Relaxed surfaces of PbLa7GaAl7O24 (P1)

Miller indices refer to the conventional cell with roughly a = 7.6 Å, b = 7.6 Å, c = 15.2 Å, alpha = 90.0°, beta = 90.0°, gamma = 90.0°. A slab's termination, or an adsorbate's site, needn't be the most stable one. Unless it was free, the lattice is the bulk crystal's, which may come from another functional.

A (101) slab (28 Al, 4 Ga, 28 La, 96 O and 4 Pb atoms), relaxed in r2SCAN with the first 71 atoms held:
160
Lattice="7.6251 0 0 0.0203 17.0208 0 0 0 29.2655" pbc="T T F"
O 5.702 13.737 11.895
O 7.592 0.783 12.036
Al 0.023 5.136 12.081
Al 3.839 5.122 12.084
O 3.542 9.336 12.063
Ga 0.027 13.626 12.082
Al 3.858 13.643 12.098
O 3.892 1.007 12.15
O 5.744 5.086 12.253
O 0.456 9.748 12.268
O 1.969 13.251 12.323
O 0.054 6.992 12.729
La 5.722 2.545 12.911
La 1.914 2.578 12.931
Pb 2.166 11.077 12.943
La 5.788 11.099 12.939
O 3.67 15.354 12.861
O 3.842 6.804 13.025
O 0.173 15.282 13.109
O 5.769 8.647 13.526
O 1.929 0.154 13.744
O 3.676 4.197 13.738
Al 0.019 0.028 13.781
Al 3.832 0.02 13.784
Al 3.849 8.527 13.789
Al 0.06 8.556 13.82
O 7.357 12.669 13.768
O 0.188 4.514 13.854
O 4.114 12.906 13.852
O 5.754 16.938 13.896
O 1.954 8.41 14.026
O 7.583 1.79 14.465
O 3.838 10.307 14.461
La 1.956 5.998 14.64
La 5.727 5.976 14.621
La 5.797 14.494 14.645
O 3.9 1.681 14.742
La 1.979 14.503 14.651
O 7.578 10.119 14.851
O 1.933 11.916 15.059
O 5.71 3.572 15.356
O 7.442 7.493 15.382
O 3.74 16.113 15.447
Ga 0.025 3.439 15.494
Al 3.843 3.428 15.48
O 4.108 7.8 15.536
Al 0.025 11.927 15.47
Al 3.87 11.954 15.487
O 1.971 3.327 15.62
O 0.149 16.352 15.569
O 5.741 11.832 15.67
O 0.14 13.71 16.172
La 5.733 0.842 16.319
La 1.948 0.856 16.331
O 3.818 5.195 16.258
La 1.907 9.395 16.329
La 5.755 9.425 16.345
O 3.708 13.593 16.394
O 0.085 5.091 16.615
O 1.958 6.981 16.941
O 7.475 2.411 17.144
O 3.565 10.959 17.115
O 5.759 15.4 17.056
O 3.995 2.682 17.239
Al 3.849 6.839 17.175
Al 0.066 6.879 17.175
O 0.389 11.244 17.21
Al 0.043 15.347 17.192
Al 3.855 15.344 17.185
O 1.949 15.363 17.298
O 5.77 6.679 17.42
O 6.789 7.588 7.412
O 2.863 15.782 7.628
La 5.823 9.525 7.906
La 2.129 0.858 7.966
O 4.429 5.472 7.98
O 0.267 13.787 8.097
O 3.589 2.558 8.715
Ga 0.174 7.038 8.747
O 7.35 10.953 8.664
O 0.216 2.818 8.777
O 1.953 6.622 8.807
O 4.169 11.295 8.777
O 5.694 15.178 8.767
Al 3.709 6.75 8.854
Al 7.46 15.286 8.88
Al 3.987 15.511 8.905
La 5.643 4.055 9.217
O 0.349 16.972 9.177
O 4.149 8.432 9.276
La 1.824 12.639 9.271
La 5.832 12.768 9.503
La 1.929 4.167 9.579
O 3.693 0.023 9.731
O 7.63 8.471 9.965
O 7.295 5.77 10.084
O 1.993 10.336 10.197
O 3.499 14.296 10.172
Al 7.624 1.783 10.329
Al 3.84 10.303 10.323
Al 3.872 1.743 10.392
O 5.765 1.806 10.388
Al 0.121 10.275 10.36
O 1.889 1.684 10.529
O 3.965 6.119 10.515
O 0.355 14.689 10.499
O 5.74 10.086 10.662
O 7.6 12.028 10.978
O 3.813 3.489 11.172
La 1.944 7.741 11.278
La 5.707 7.652 11.275
La 1.914 16.303 11.317
Pb 5.761 16.33 11.321
O 0.073 3.389 11.428
O 3.872 11.828 11.464
O 1.896 5.259 11.912
O 7.505 8.584 17.845
O 3.821 0.077 17.888
La 5.724 4.201 17.953
La 1.989 4.267 17.979
La 1.96 12.845 17.962
Pb 5.795 12.852 17.958
O 3.967 8.491 18.079
O 7.612 16.973 18.201
O 1.945 1.847 18.714
O 3.728 5.827 18.723
O 0.046 14.277 18.724
Al 3.821 1.628 18.91
Al 7.581 1.77 18.901
Al 3.791 10.195 18.869
O 5.753 10.31 18.87
O 5.676 1.745 18.987
O 1.94 9.884 18.977
Ga 0.06 10.25 19.01
O 4.037 14.68 19.119
O 0.512 6.332 19.441
O 0.07 3.61 19.464
La 5.72 7.785 19.637
O 3.725 11.918 19.569
La 1.844 16.305 19.739
La 5.798 16.451 19.989
O 3.407 3.665 20.156
Pb 1.939 8.044 20.2
O 7.433 11.998 20.194
Al 3.942 5.317 20.385
Al 3.658 13.479 20.406
Al 0.212 13.728 20.426
O 3.568 0.675 20.503
O 5.734 5.415 20.502
O 0.245 1.011 20.574
Al 7.479 5.014 20.552
O 0.01 9.037 20.626
O 4.013 9.378 20.583
O 1.967 13.857 20.551
O 3.217 6.713 21.206
O 7.229 15.166 21.156
La 5.472 11.141 21.279
La 1.723 2.579 21.374
O 4.783 13.162 21.663
O 0.746 4.479 21.909

A (01-1) slab (28 Al, 4 Ga, 28 La, 96 O and 4 Pb atoms), relaxed in r2SCAN with the first 65 atoms held:
160
Lattice="7.6008 0 0 -0.004 17.0425 0 0 0 29.3878" pbc="T T F"
Al -0.001 1.697 12.204
Al 3.805 1.698 12.204
O 3.896 5.897 12.17
Ga 0.004 10.229 12.198
Al 3.794 10.238 12.197
O 0.28 14.501 12.232
O 1.907 1.523 12.286
O 5.656 9.927 12.447
La 5.699 7.559 13.002
O 4.047 11.963 12.982
O 7.333 12 12.978
La 5.691 16.198 13.038
O 0.119 3.362 13.104
O 3.688 3.376 13.072
La 1.912 7.628 13.074
La 1.903 16.23 13.067
O 7.426 0.793 13.84
O 1.906 5.232 13.841
O 5.695 13.911 13.809
O 3.973 0.805 13.886
O 5.702 4.939 13.889
Al 0.004 5.103 13.903
Al 3.804 5.102 13.903
Al 3.823 13.576 13.913
Al 7.574 13.576 13.917
O 0.389 9.562 14.035
O 3.432 9.554 13.989
O 1.902 13.064 14.1
O 3.879 6.884 14.634
O 7.532 6.901 14.603
La 5.694 11.075 14.723
La 1.905 2.581 14.762
La 5.697 2.584 14.754
O 0.271 15.22 14.765
O 3.545 15.264 14.754
Pb 1.914 10.964 14.959
O 5.7 8.767 15.419
O 1.944 0.216 15.524
O 0.151 4.287 15.621
O 3.665 4.254 15.608
Al 0.012 8.49 15.611
Al 3.799 8.483 15.619
O 7.32 12.739 15.614
O 4.074 12.76 15.622
O 5.659 16.737 15.643
Ga 0.005 17.016 15.6
Al 3.795 17.02 15.602
O 1.911 8.265 15.783
O 3.982 1.681 16.427
O 7.426 1.733 16.408
La 1.912 5.923 16.49
Pb 5.699 5.936 16.454
O 0.19 10.217 16.482
O 3.617 10.224 16.457
La 5.7 14.443 16.469
La 1.911 14.48 16.48
O 1.905 12.089 17.065
O 1.911 3.182 17.325
Al 0 3.386 17.307
Al 3.812 3.385 17.308
O 5.702 3.502 17.308
O 7.391 7.668 17.262
Al 3.81 11.91 17.317
Al 7.594 11.91 17.314
O 3.639 16.171 17.312
O 2.692 3.774 7.809
La 2.123 5.885 8.111
Pb 2.113 14.688 8.129
O 0.262 1.656 8.154
O 4.174 10.15 8.186
O 5.891 12.199 8.49
O 1.553 11.459 8.596
O 5.568 3.014 8.846
Ga 7.416 3.258 8.825
O 3.759 16.326 8.828
O 3.689 7.628 8.851
O 7.589 7.991 8.885
Al 4.248 11.826 8.912
O 0.084 16.049 8.853
Al 3.922 3.517 8.987
Al 7.514 11.947 9.012
La 5.916 0.388 9.238
O 0.211 5.031 9.196
Pb 5.613 8.918 9.197
O 3.614 13.482 9.469
La 2.005 9.431 9.611
La 1.828 0.748 9.65
O 3.853 5.103 9.755
O 0.208 13.441 9.906
O 7.157 10.66 10.261
O 3.45 2.532 10.405
O 1.855 6.663 10.445
O 1.971 15.383 10.448
Al 3.816 6.813 10.522
Al -0.001 6.915 10.479
O 5.719 7.058 10.5
Al 0.046 15.213 10.49
Al 3.85 15.39 10.489
O 0.194 2.73 10.631
O 4.002 11.149 10.556
O 5.713 15.183 10.646
O 7.522 0.035 11.268
La 5.719 4.188 11.4
La 1.881 4.262 11.446
O 3.631 8.48 11.448
La 2.034 12.813 11.351
La 5.706 12.826 11.38
O 3.926 17.023 11.408
O 0.186 8.351 11.629
O 1.908 10.471 11.896
O 7.474 5.775 12.035
O 5.684 1.934 12.133
O 3.638 14.439 12.205
O 3.924 7.778 17.386
O 5.697 11.686 17.434
O 0.145 16.301 17.458
O 7.513 13.665 18.005
La 1.904 0.832 18.106
La 5.736 0.81 18.084
O 3.624 5.087 18.097
La 1.921 9.285 18.132
La 5.658 9.303 18.097
O 3.857 13.585 18.206
O 0.185 5.001 18.295
O 7.481 2.335 18.871
O 1.987 6.981 18.92
O 3.608 10.949 18.895
O 5.729 15.426 18.928
Al 3.803 6.651 19.049
Ga 0.025 6.828 19.03
O 1.872 15.204 19.049
Al 3.759 15.35 19.009
O 5.633 6.76 19.114
Al 0.016 15.201 19.068
O 4.11 2.589 19.179
O 0.018 11.246 19.203
O 3.823 0.022 19.684
O 7.483 8.648 19.669
La 5.773 4.312 19.888
La 5.682 12.832 19.891
O 4.203 8.765 20.217
O 7.309 0.154 20.277
La 1.768 4.609 20.266
La 2.099 13.109 20.3
Al 3.655 1.534 20.564
Al 0.214 1.837 20.561
O 1.97 1.949 20.641
Al 0.193 10.116 20.606
Al 3.566 10.376 20.604
O 3.814 5.714 20.684
O 7.46 14.239 20.665
O 3.962 14.564 20.695
O 7.55 6.085 20.812
O 1.861 10.359 20.929
O 7.318 3.32 21.293
O 4.093 11.877 21.284
La 5.903 7.743 21.445
La 5.525 16.209 21.42
O 4.786 1.236 21.817
O 6.569 9.863 21.782

A (110) slab (28 Al, 4 Ga, 28 La, 96 O and 4 Pb atoms), relaxed in r2SCAN with the first 64 atoms held:
160
Lattice="10.7632 0 0 0.0178 15.2292 0 0 0 26.3706" pbc="T T F"
O 2.663 5.704 11.72
O 8.33 13.393 11.735
O 8.316 5.712 11.845
O 2.799 13.36 11.813
Al 2.743 0.012 11.894
Al 8.12 0.05 11.934
La 5.432 1.955 11.894
Al 2.739 3.832 11.913
Al 8.116 3.803 11.884
La 0.066 5.742 11.929
Pb 5.435 5.736 11.895
Al 2.74 7.626 11.898
Al 8.119 7.632 11.903
La 0.06 9.511 11.915
La 5.426 9.495 11.879
Al 2.751 11.432 11.898
Al 8.131 11.443 11.892
La 0.061 13.319 11.915
La 5.432 13.328 11.877
O 2.616 1.898 12.043
O 7.886 1.909 12.015
O 2.707 9.54 12.025
O 7.984 9.551 12.005
Pb 0.197 1.914 12.067
O 9.723 3.611 12.976
O 1.196 15.194 13.034
O 4.202 3.827 13.056
O 9.594 11.435 13.13
O 4.197 11.507 13.093
O 6.644 15.028 13.089
O 1.317 7.54 13.166
O 6.748 7.529 13.205
O 3.984 7.586 13.344
O 9.407 7.695 13.311
O 6.932 11.679 13.329
O 9.284 0.013 13.449
O 1.579 3.959 13.437
O 1.512 11.552 13.356
O 7.059 3.971 13.46
O 3.915 15.209 13.456
O 5.552 1.881 14.329
O 5.524 9.516 14.417
O 0.179 1.906 14.453
O 10.665 5.709 14.542
O 0.163 9.545 14.529
Al 0.05 0.014 14.6
Al 5.475 0.051 14.595
La 2.771 1.935 14.615
La 8.107 1.924 14.561
Al 0.073 3.838 14.602
Ga 5.43 3.814 14.588
La 2.77 5.735 14.624
La 8.133 5.839 14.588
Al 0.058 7.63 14.591
Al 5.444 7.635 14.586
La 2.744 9.496 14.584
La 8.127 9.536 14.577
Al 0.064 11.434 14.594
Ga 5.442 11.451 14.593
La 2.749 13.29 14.586
La 8.156 13.36 14.604
O 10.765 13.36 14.658
O 5.406 5.754 14.815
O 5.297 13.431 14.821
O 1.302 7.582 8.016
O 4.03 7.664 8.099
O 1.745 11.51 8.131
O 1.776 3.903 8.219
O 7.02 3.865 8.227
O 9.076 7.572 8.202
O 7.067 11.446 8.219
O 3.797 15.223 8.225
O 9.108 15.212 8.35
O 0.134 1.852 8.889
La 2.605 9.378 8.852
La 2.668 5.891 8.991
La 2.725 1.912 9.065
La 8.043 1.923 9.098
La 8.142 9.496 9.12
O 5.472 1.898 9.163
La 8.117 5.7 9.197
Al 10.674 7.627 9.154
O 5.536 9.528 9.241
O 10.725 9.583 9.16
La 2.779 13.328 9.164
La 8.085 13.299 9.156
Al 5.217 0.033 9.329
Al 10.62 0.108 9.346
Ga 0.2 3.741 9.254
O 5.36 5.713 9.265
Al 5.628 11.396 9.338
Ga 0.242 11.462 9.263
O 5.412 13.35 9.262
O 10.756 13.436 9.348
Al 5.58 3.84 9.352
O 10.699 5.663 9.413
Al 5.278 7.636 9.361
O 9.215 3.651 10.243
O 6.915 0.002 10.311
O 1.56 0.053 10.268
O 3.91 3.656 10.308
O 6.899 7.624 10.346
O 3.972 11.388 10.298
O 9.284 11.374 10.344
O 1.443 7.728 10.52
O 9.584 7.76 10.743
O 6.603 3.823 10.839
O 4.171 7.746 10.759
O 6.62 11.478 10.837
O 4.247 0.105 10.851
O 1.111 3.561 10.938
O 1.244 11.443 10.856
O 9.754 0.415 10.956
O 9.312 3.717 15.645
O 1.587 0.005 15.654
O 6.962 0.012 15.694
O 3.859 3.777 15.708
O 6.897 7.727 15.739
O 9.399 11.337 15.74
O 1.5 7.607 15.783
O 3.898 11.246 15.765
O 4.214 7.837 16.132
O 9.531 7.821 16.123
O 9.65 0.076 16.213
O 4.251 0.264 16.345
O 1.212 3.972 16.289
O 6.709 11.442 16.303
O 6.645 3.735 16.379
O 1.371 11.401 16.368
Al 2.705 7.555 17.072
Al 2.544 0.112 17.188
Al 7.966 0.065 17.18
Al 2.913 3.814 17.229
Al 8.322 3.751 17.157
O 8.19 5.755 17.207
Al 7.927 7.676 17.193
Al 8.383 11.432 17.231
Al 2.993 11.638 17.248
O 2.872 13.442 17.248
O 2.528 1.998 17.345
La 0.056 9.575 17.321
O 8.237 13.354 17.269
La 0.047 1.935 17.404
O 8.217 1.879 17.364
La 5.482 5.691 17.373
O 2.907 5.814 17.353
La 0.059 13.382 17.359
La 5.502 13.438 17.354
La 5.495 9.558 17.45
O 8.102 9.561 17.453
Pb 10.649 5.614 17.55
Pb 5.476 1.935 17.69
O 2.395 9.077 17.848
O 9.699 3.806 18.331
O 6.474 7.594 18.31
O 4.361 11.422 18.332
O 9.859 11.429 18.303
O 1.102 15.215 18.283
O 4.302 3.868 18.384
O 6.623 15.149 18.374
